Relaxed crystal structures

Sc3Sb (Cmcm), relaxed in r2SCAN+rVV10:
{"group": "Cmcm", "cell": {"a": 4.265, "b": 20.765, "c": 4.232}, "sites": [["Sc", "4c", 0, 0.1923, 0.25], ["Sc", "4c", 0, 0.56, 0.25], ["Sc", "4c", 0, 0.9383, 0.25], ["Sb", "4c", 0, 0.3333, 0.25]]}

NdScSb (I4/mmm), relaxed in r2SCAN+rVV10:
{"group": "I4/mmm", "cell": {"a": 4.453, "c": 16.478}, "sites": [["Nd", "4e", 0, 0, 0.1754], ["Sc", "4c", 0, 0.5, 0], ["Sb", "4e", 0, 0, 0.3735]]}

Sc5Si2Sb2 (Cmce), relaxed in r2SCAN+rVV10:
{"group": "Cmce", "cell": {"a": 14.202, "b": 7.342, "c": 7.354}, "sites": [["Sc", "4a", 0, 0, 0], ["Sc", "16g", 0.1241, 0.1662, 0.3331], ["Si", "8f", 0, 0.1298, 0.6285], ["Sb", "8d", 0.2064, 0, 0]]}

ScTiSb (P4/nmm), relaxed in r2SCAN+rVV10:
{"group": "P4/nmm", "origin": 2, "cell": {"a": 4.043, "c": 7.623}, "sites": [["Sc", "2c", 0.25, 0.25, 0.3485], ["Ti", "2a", 0.75, 0.25, 0], ["Sb", "2c", 0.25, 0.25, 0.7343]]}

DyScSb (P4/nmm), relaxed in r2SCAN+rVV10:
{"group": "P4/nmm", "origin": 2, "cell": {"a": 4.31, "c": 8.141}, "sites": [["Dy", "2c", 0.25, 0.25, 0.3498], ["Sc", "2a", 0.75, 0.25, 0], ["Sb", "2c", 0.25, 0.25, 0.7342]]}

Sc10Tl3Sb3 (P-62m), relaxed in r2SCAN+rVV10:
{"group": "P-62m", "cell": {"a": 8.38, "c": 6.085}, "sites": [["Sc", "3f", 0.2373, 0, 0], ["Sc", "3g", 0.7631, 0, 0.5], ["Sc", "4h", "1/3", "2/3", 0.2471], ["Tl", "3f", 0.6076, 0, 0], ["Sb", "3g", 0.3934, 0, 0.5]]}
